Relaxed structures from a DFT study of the reaction Si2H6(g) → Si2H5* + H* (dissociative adsorption; Si2H5 goes to the C atom and H to the Si atom) at the two atoms of one dimer (bare Si and bare C) on clean Si(001)-2×1

They can include metastable forms and reference structures, such as a clean host or a free molecule. Learned potentials proposed many of the starting structures, and made any amorphous part.

A slab (CH38Si113), relaxed in r2SCAN+rVV10 with the first 64 atoms held:
152
Lattice="15.3748 0 0 0 15.3748 0 0 0 27.5" pbc="T T F"
H 1.922 0.789 6
H 5.766 0.789 6
H 9.609 0.789 6
H 13.453 0.789 6
H 1.922 3.055 6
H 5.766 3.055 6
H 9.609 3.055 6
H 13.453 3.055 6
H 1.922 4.633 6
H 5.766 4.633 6
H 9.609 4.633 6
H 13.453 4.633 6
H 1.922 6.899 6
H 5.766 6.899 6
H 9.609 6.899 6
H 13.453 6.899 6
H 1.922 8.476 6
H 5.766 8.476 6
H 9.609 8.476 6
H 13.453 8.476 6
H 1.922 10.742 6
H 5.766 10.742 6
H 9.609 10.742 6
H 13.453 10.742 6
H 1.922 12.32 6
H 5.766 12.32 6
H 9.609 12.32 6
H 13.453 12.32 6
H 1.922 14.586 6
H 5.766 14.586 6
H 9.609 14.586 6
H 13.453 14.586 6
Si 1.922 1.922 6.968
Si 5.766 1.922 6.968
Si 9.609 1.922 6.968
Si 13.453 1.922 6.968
Si 1.922 5.766 6.968
Si 5.766 5.766 6.968
Si 9.609 5.766 6.968
Si 13.453 5.766 6.968
Si 1.922 9.609 6.968
Si 5.766 9.609 6.968
Si 9.609 9.609 6.968
Si 13.453 9.609 6.968
Si 1.922 13.453 6.968
Si 5.766 13.453 6.968
Si 9.609 13.453 6.968
Si 13.453 13.453 6.968
Si 0 1.922 8.327
Si 3.844 1.922 8.327
Si 7.687 1.922 8.327
Si 11.531 1.922 8.327
Si 0 5.766 8.327
Si 3.844 5.766 8.327
Si 7.687 5.766 8.327
Si 11.531 5.766 8.327
Si 0 9.609 8.327
Si 3.844 9.609 8.327
Si 7.687 9.609 8.327
Si 11.531 9.609 8.327
Si 0 13.453 8.327
Si 3.844 13.453 8.327
Si 7.687 13.453 8.327
Si 11.531 13.453 8.327
Si 3.908 0 9.684
Si 7.673 0 9.69
Si 11.587 0 9.689
Si 15.351 0 9.69
Si 3.861 3.847 9.691
Si 7.614 3.841 9.675
Si 11.558 3.839 9.676
Si 15.3 3.85 9.693
Si 3.915 7.687 9.683
Si 7.676 7.687 9.679
Si 11.599 7.687 9.672
Si 15.371 7.688 9.678
Si 3.862 11.527 9.692
Si 7.614 11.533 9.675
Si 11.559 11.536 9.675
Si 15.301 11.524 9.694
Si 1.951 0.001 10.939
Si 1.886 3.847 10.943
Si 9.582 3.794 10.898
Si 1.961 7.69 10.94
Si 9.648 7.689 10.925
Si 1.888 11.528 10.945
Si 9.583 11.581 10.896
Si 9.636 0.001 10.962
Si 5.796 0 11.146
Si 5.804 7.687 11.143
Si 13.492 7.688 11.121
Si 13.47 -0.001 11.152
Si 5.741 3.853 11.154
Si 13.407 3.862 11.169
Si 5.742 11.52 11.155
Si 13.407 11.511 11.17
Si 9.6 5.711 12.184
Si 9.602 9.667 12.185
Si 1.921 1.923 12.268
Si 9.604 1.923 12.277
Si 1.918 5.771 12.27
Si 1.923 9.607 12.276
Si 1.92 13.453 12.267
Si 9.603 13.453 12.276
Si 5.77 1.926 12.555
Si 13.444 1.928 12.561
Si 5.788 5.78 12.57
Si 13.419 5.813 12.574
Si 5.793 9.593 12.572
Si 13.418 9.561 12.577
Si 5.77 13.448 12.555
Si 13.442 13.444 12.562
Si 3.739 1.819 13.801
Si 11.41 1.883 13.808
Si 0.105 2.028 13.805
Si 7.795 2.041 13.814
Si 0.094 5.67 13.805
Si 7.863 5.655 13.772
Si 3.741 5.879 13.803
Si 11.342 6.055 13.779
Si 11.34 9.318 13.785
Si 3.749 9.498 13.812
Si 0.095 9.703 13.807
Si 7.868 9.718 13.774
Si 0.105 13.345 13.804
Si 7.795 13.329 13.813
Si 11.406 13.485 13.808
Si 3.738 13.559 13.8
C 10.663 7.685 14.37
Si 0.997 -0.001 14.537
Si 2.857 3.85 14.536
Si 0.994 7.686 14.548
Si 8.851 7.685 14.472
Si 2.855 11.527 14.536
Si 8.661 15.372 14.532
Si 10.551 3.964 14.585
Si 10.537 11.406 14.592
Si 10.879 15.372 15.214
Si 3.223 0.001 15.26
Si 0.63 3.849 15.255
Si 8.321 3.866 15.262
Si 3.22 7.685 15.271
Si 0.629 11.525 15.257
Si 8.305 11.507 15.272
H 5.453 5.214 16.383
H 8.345 7.542 16.412
H 6.309 8.795 16.419
Si 7.08 7.826 17.236
Si 5.893 5.849 17.65
H 6.735 4.91 18.428
H 4.703 6.232 18.452
H 7.554 8.479 18.482

A slab (CH38Si113), relaxed in r2SCAN+rVV10 with the first 64 atoms held:
152
Lattice="15.3748 0 0 0 15.3748 0 0 0 27.5" pbc="T T F"
H 1.922 0.789 6
H 5.766 0.789 6
H 9.609 0.789 6
H 13.453 0.789 6
H 1.922 3.055 6
H 5.766 3.055 6
H 9.609 3.055 6
H 13.453 3.055 6
H 1.922 4.633 6
H 5.766 4.633 6
H 9.609 4.633 6
H 13.453 4.633 6
H 1.922 6.899 6
H 5.766 6.899 6
H 9.609 6.899 6
H 13.453 6.899 6
H 1.922 8.476 6
H 5.766 8.476 6
H 9.609 8.476 6
H 13.453 8.476 6
H 1.922 10.742 6
H 5.766 10.742 6
H 9.609 10.742 6
H 13.453 10.742 6
H 1.922 12.32 6
H 5.766 12.32 6
H 9.609 12.32 6
H 13.453 12.32 6
H 1.922 14.586 6
H 5.766 14.586 6
H 9.609 14.586 6
H 13.453 14.586 6
Si 1.922 1.922 6.968
Si 5.766 1.922 6.968
Si 9.609 1.922 6.968
Si 13.453 1.922 6.968
Si 1.922 5.766 6.968
Si 5.766 5.766 6.968
Si 9.609 5.766 6.968
Si 13.453 5.766 6.968
Si 1.922 9.609 6.968
Si 5.766 9.609 6.968
Si 9.609 9.609 6.968
Si 13.453 9.609 6.968
Si 1.922 13.453 6.968
Si 5.766 13.453 6.968
Si 9.609 13.453 6.968
Si 13.453 13.453 6.968
Si 0 1.922 8.327
Si 3.844 1.922 8.327
Si 7.687 1.922 8.327
Si 11.531 1.922 8.327
Si 0 5.766 8.327
Si 3.844 5.766 8.327
Si 7.687 5.766 8.327
Si 11.531 5.766 8.327
Si 0 9.609 8.327
Si 3.844 9.609 8.327
Si 7.687 9.609 8.327
Si 11.531 9.609 8.327
Si 0 13.453 8.327
Si 3.844 13.453 8.327
Si 7.687 13.453 8.327
Si 11.531 13.453 8.327
Si 3.907 0 9.683
Si 7.672 0 9.689
Si 11.586 0 9.689
Si 15.35 0 9.69
Si 3.862 3.847 9.692
Si 7.614 3.842 9.675
Si 11.559 3.84 9.676
Si 15.301 3.851 9.693
Si 3.917 7.687 9.684
Si 7.678 7.687 9.681
Si 11.6 7.687 9.673
Si 15.373 7.688 9.679
Si 3.861 11.528 9.691
Si 7.613 11.534 9.674
Si 11.557 11.535 9.677
Si 15.299 11.525 9.693
Si 1.95 0.001 10.939
Si 1.888 3.848 10.944
Si 9.582 3.796 10.897
Si 1.963 7.688 10.942
Si 9.65 7.686 10.929
Si 1.886 11.529 10.942
Si 9.58 11.579 10.899
Si 9.634 -0.001 10.96
Si 5.794 -0.001 11.144
Si 5.806 7.687 11.144
Si 13.494 7.688 11.12
Si 13.469 0 11.152
Si 5.743 3.855 11.156
Si 13.409 3.863 11.168
Si 5.742 11.521 11.155
Si 13.407 11.513 11.168
Si 9.603 5.707 12.191
Si 9.601 9.665 12.19
Si 1.92 1.923 12.267
Si 9.603 1.922 12.271
Si 1.923 5.769 12.274
Si 1.921 9.609 12.272
Si 1.919 13.453 12.266
Si 9.601 13.452 12.275
Si 5.768 1.926 12.551
Si 13.444 1.929 12.559
Si 5.794 5.782 12.576
Si 13.424 5.813 12.573
Si 5.792 9.593 12.571
Si 13.42 9.564 12.573
Si 5.769 13.448 12.554
Si 13.44 13.445 12.562
Si 3.738 1.821 13.799
Si 11.408 1.889 13.802
Si 0.104 2.029 13.803
Si 7.794 2.036 13.805
Si 0.098 5.672 13.805
Si 7.869 5.657 13.782
Si 3.747 5.883 13.811
Si 11.352 6.061 13.783
Si 11.348 9.318 13.783
Si 3.746 9.504 13.806
Si 0.095 9.706 13.804
Si 7.864 9.715 13.78
Si 0.103 13.346 13.803
Si 7.794 13.325 13.813
Si 11.404 13.485 13.807
Si 3.737 13.561 13.799
C 10.682 7.688 14.374
Si 0.995 0 14.536
Si 2.858 3.853 14.537
Si 0.996 7.69 14.546
Si 8.866 7.688 14.489
Si 2.854 11.531 14.535
Si 8.66 15.368 14.527
Si 10.556 3.971 14.589
Si 10.539 11.403 14.595
Si 10.877 0.001 15.209
Si 3.221 0.003 15.259
Si 0.631 3.849 15.253
Si 8.321 3.852 15.259
Si 3.22 7.695 15.269
Si 0.627 11.527 15.256
Si 8.305 11.505 15.275
H 5.726 5.678 16.33
H 8.36 7.847 16.289
H 9.53 6.112 17.465
Si 8.345 6.991 17.576
Si 6.27 5.903 17.692
H 6.44 4.613 18.401
H 5.343 6.778 18.453
H 8.558 8 18.644

A slab (CH38Si113), relaxed in r2SCAN+rVV10 with the first 64 atoms held:
152
Lattice="15.3748 0 0 0 15.3748 0 0 0 27.5" pbc="T T F"
H 1.922 0.789 6
H 5.766 0.789 6
H 9.609 0.789 6
H 13.453 0.789 6
H 1.922 3.055 6
H 5.766 3.055 6
H 9.609 3.055 6
H 13.453 3.055 6
H 1.922 4.633 6
H 5.766 4.633 6
H 9.609 4.633 6
H 13.453 4.633 6
H 1.922 6.899 6
H 5.766 6.899 6
H 9.609 6.899 6
H 13.453 6.899 6
H 1.922 8.476 6
H 5.766 8.476 6
H 9.609 8.476 6
H 13.453 8.476 6
H 1.922 10.742 6
H 5.766 10.742 6
H 9.609 10.742 6
H 13.453 10.742 6
H 1.922 12.32 6
H 5.766 12.32 6
H 9.609 12.32 6
H 13.453 12.32 6
H 1.922 14.586 6
H 5.766 14.586 6
H 9.609 14.586 6
H 13.453 14.586 6
Si 1.922 1.922 6.968
Si 5.766 1.922 6.968
Si 9.609 1.922 6.968
Si 13.453 1.922 6.968
Si 1.922 5.766 6.968
Si 5.766 5.766 6.968
Si 9.609 5.766 6.968
Si 13.453 5.766 6.968
Si 1.922 9.609 6.968
Si 5.766 9.609 6.968
Si 9.609 9.609 6.968
Si 13.453 9.609 6.968
Si 1.922 13.453 6.968
Si 5.766 13.453 6.968
Si 9.609 13.453 6.968
Si 13.453 13.453 6.968
Si 0 1.922 8.327
Si 3.844 1.922 8.327
Si 7.687 1.922 8.327
Si 11.531 1.922 8.327
Si 0 5.766 8.327
Si 3.844 5.766 8.327
Si 7.687 5.766 8.327
Si 11.531 5.766 8.327
Si 0 9.609 8.327
Si 3.844 9.609 8.327
Si 7.687 9.609 8.327
Si 11.531 9.609 8.327
Si 0 13.453 8.327
Si 3.844 13.453 8.327
Si 7.687 13.453 8.327
Si 11.531 13.453 8.327
Si 3.907 0 9.684
Si 7.672 0 9.69
Si 11.584 -0.001 9.69
Si 15.349 0 9.69
Si 3.862 3.847 9.693
Si 7.613 3.842 9.675
Si 11.556 3.84 9.677
Si 15.3 3.85 9.693
Si -0.001 7.687 9.679
Si 3.917 7.687 9.683
Si 7.679 7.688 9.68
Si 11.601 7.686 9.672
Si 3.862 11.528 9.691
Si 7.613 11.533 9.674
Si 11.561 11.537 9.674
Si 15.302 11.524 9.693
Si 1.949 0 10.938
Si 1.887 3.847 10.944
Si 9.579 3.798 10.9
Si 1.964 7.687 10.943
Si 9.652 7.687 10.928
Si 1.888 11.527 10.944
Si 9.584 11.584 10.892
Si 9.632 0.001 10.964
Si 5.794 0 11.146
Si 5.805 7.686 11.142
Si 13.494 7.686 11.12
Si 13.467 0 11.153
Si 5.742 3.855 11.157
Si 13.407 3.862 11.168
Si 5.742 11.52 11.154
Si 13.409 11.512 11.167
Si 9.598 5.711 12.195
Si 9.608 9.672 12.177
Si 1.919 1.921 12.266
Si 9.6 1.924 12.276
Si 1.923 5.768 12.274
Si 1.926 9.606 12.275
Si 1.918 13.453 12.265
Si 9.598 13.451 12.277
Si 5.769 1.926 12.555
Si 13.439 1.929 12.562
Si 5.794 5.783 12.576
Si 13.421 5.811 12.574
Si 5.792 9.592 12.567
Si 13.424 9.563 12.571
Si 5.768 13.447 12.554
Si 13.441 13.444 12.561
Si 3.737 1.816 13.799
Si 11.402 1.891 13.808
Si 0.103 2.025 13.802
Si 7.794 2.045 13.814
Si 0.096 5.67 13.806
Si 7.864 5.661 13.792
Si 3.747 5.877 13.811
Si 11.348 6.056 13.784
Si 11.352 9.317 13.778
Si 3.751 9.497 13.812
Si 0.098 9.701 13.805
Si 7.872 9.712 13.756
Si 0.103 13.345 13.802
Si 7.79 13.326 13.815
Si 11.403 13.481 13.806
Si 3.736 13.559 13.797
C 10.683 7.689 14.366
Si 2.858 3.848 14.536
Si 0.998 7.685 14.548
Si 8.866 7.692 14.484
Si 2.859 11.526 14.535
Si 0.996 15.373 14.537
Si 8.655 15.372 14.53
Si 10.54 3.973 14.598
Si 10.546 11.397 14.593
Si 0.631 3.846 15.248
Si 0.632 11.524 15.249
Si 10.872 15.372 15.207
Si 3.222 -0.001 15.259
Si 8.306 3.863 15.28
Si 3.221 7.687 15.275
Si 8.304 11.494 15.263
H 8.602 7.762 16.346
H 6.34 8.542 16.453
Si 7.463 8.125 17.326
H 7.144 6.831 17.978
H 9.652 10.171 18.347
Si 8.297 9.765 18.785
H 7.382 10.928 18.811
H 8.384 9.162 20.14

A slab (CH32Si111), relaxed in r2SCAN+rVV10 with the first 64 atoms held:
144
Lattice="15.3748 0 0 0 15.3748 0 0 0 27.5" pbc="T T F"
H 1.922 0.789 6
H 5.766 0.789 6
H 9.609 0.789 6
H 13.453 0.789 6
H 1.922 3.055 6
H 5.766 3.055 6
H 9.609 3.055 6
H 13.453 3.055 6
H 1.922 4.633 6
H 5.766 4.633 6
H 9.609 4.633 6
H 13.453 4.633 6
H 1.922 6.899 6
H 5.766 6.899 6
H 9.609 6.899 6
H 13.453 6.899 6
H 1.922 8.476 6
H 5.766 8.476 6
H 9.609 8.476 6
H 13.453 8.476 6
H 1.922 10.742 6
H 5.766 10.742 6
H 9.609 10.742 6
H 13.453 10.742 6
H 1.922 12.32 6
H 5.766 12.32 6
H 9.609 12.32 6
H 13.453 12.32 6
H 1.922 14.586 6
H 5.766 14.586 6
H 9.609 14.586 6
H 13.453 14.586 6
Si 1.922 1.922 6.968
Si 5.766 1.922 6.968
Si 9.609 1.922 6.968
Si 13.453 1.922 6.968
Si 1.922 5.766 6.968
Si 5.766 5.766 6.968
Si 9.609 5.766 6.968
Si 13.453 5.766 6.968
Si 1.922 9.609 6.968
Si 5.766 9.609 6.968
Si 9.609 9.609 6.968
Si 13.453 9.609 6.968
Si 1.922 13.453 6.968
Si 5.766 13.453 6.968
Si 9.609 13.453 6.968
Si 13.453 13.453 6.968
Si 0 1.922 8.327
Si 3.844 1.922 8.327
Si 7.687 1.922 8.327
Si 11.531 1.922 8.327
Si 0 5.766 8.327
Si 3.844 5.766 8.327
Si 7.687 5.766 8.327
Si 11.531 5.766 8.327
Si 0 9.609 8.327
Si 3.844 9.609 8.327
Si 7.687 9.609 8.327
Si 11.531 9.609 8.327
Si 0 13.453 8.327
Si 3.844 13.453 8.327
Si 7.687 13.453 8.327
Si 11.531 13.453 8.327
Si 3.908 0 9.684
Si 7.674 0 9.693
Si 11.59 0 9.687
Si 15.353 0 9.689
Si 3.863 3.847 9.692
Si 7.612 3.841 9.675
Si 11.558 3.84 9.675
Si 15.302 3.85 9.692
Si 3.916 7.687 9.686
Si 7.67 7.687 9.678
Si 11.596 7.687 9.674
Si 15.371 7.687 9.679
Si 3.862 11.528 9.692
Si 7.612 11.534 9.675
Si 11.558 11.535 9.675
Si 15.302 11.525 9.692
Si 1.951 0 10.94
Si 1.888 3.846 10.943
Si 9.581 3.794 10.897
Si 1.961 7.688 10.943
Si 9.64 7.688 10.922
Si 1.888 11.528 10.943
Si 9.581 11.582 10.897
Si 9.641 0.001 10.96
Si 5.795 0.001 11.148
Si 5.805 7.686 11.15
Si 13.491 7.688 11.121
Si 13.472 0 11.15
Si 5.742 3.852 11.159
Si 13.409 3.863 11.164
Si 5.742 11.523 11.158
Si 13.409 11.512 11.165
Si 9.592 5.713 12.184
Si 9.592 9.664 12.185
Si 1.919 1.922 12.268
Si 9.609 1.922 12.276
Si 1.921 5.767 12.273
Si 1.922 9.608 12.274
Si 1.921 13.453 12.267
Si 9.609 13.453 12.276
Si 5.769 1.924 12.561
Si 13.445 1.93 12.556
Si 5.79 5.778 12.579
Si 13.425 5.81 12.571
Si 5.79 9.596 12.576
Si 13.424 9.565 12.572
Si 13.445 13.444 12.558
Si 5.768 13.451 12.559
Si 3.733 1.816 13.805
Si 11.416 1.882 13.811
Si 0.102 2.031 13.802
Si 7.801 2.037 13.812
Si 7.861 5.644 13.797
Si 0.097 5.669 13.806
Si 3.742 5.875 13.811
Si 11.344 6.041 13.766
Si 11.343 9.336 13.768
Si 3.744 9.5 13.811
Si 0.098 9.704 13.807
Si 7.859 9.729 13.796
Si 0.104 13.341 13.802
Si 7.8 13.338 13.81
Si 11.415 13.491 13.811
Si 3.734 13.561 13.805
C 10.655 7.688 14.327
Si 8.855 7.687 14.417
Si 0.981 -0.001 14.538
Si 8.685 -0.001 14.524
Si 2.846 3.848 14.537
Si 0.999 7.686 14.547
Si 2.856 11.528 14.543
Si 10.539 3.953 14.586
Si 10.531 11.422 14.587
Si 10.902 -0.001 15.228
Si 3.204 0.001 15.262
Si 0.62 3.848 15.259
Si 8.313 3.847 15.283
Si 3.221 7.688 15.273
Si 0.627 11.526 15.257
Si 8.305 11.526 15.282
